Relaxed crystal structures

YRh6Sb4 (P-6m2), relaxed in r2SCAN:
{"group": "P-6m2", "cell": {"a": 7.591, "c": 3.982}, "sites": [["Y", "1a", 0, 0, 0], ["Rh", "3j", 0.5346, 0.4654, 0], ["Rh", "3k", 0.1986, 0.8014, 0.5], ["Sb", "1c", "1/3", "2/3", 0], ["Sb", "3k", 0.8098, 0.1902, 0.5]]}
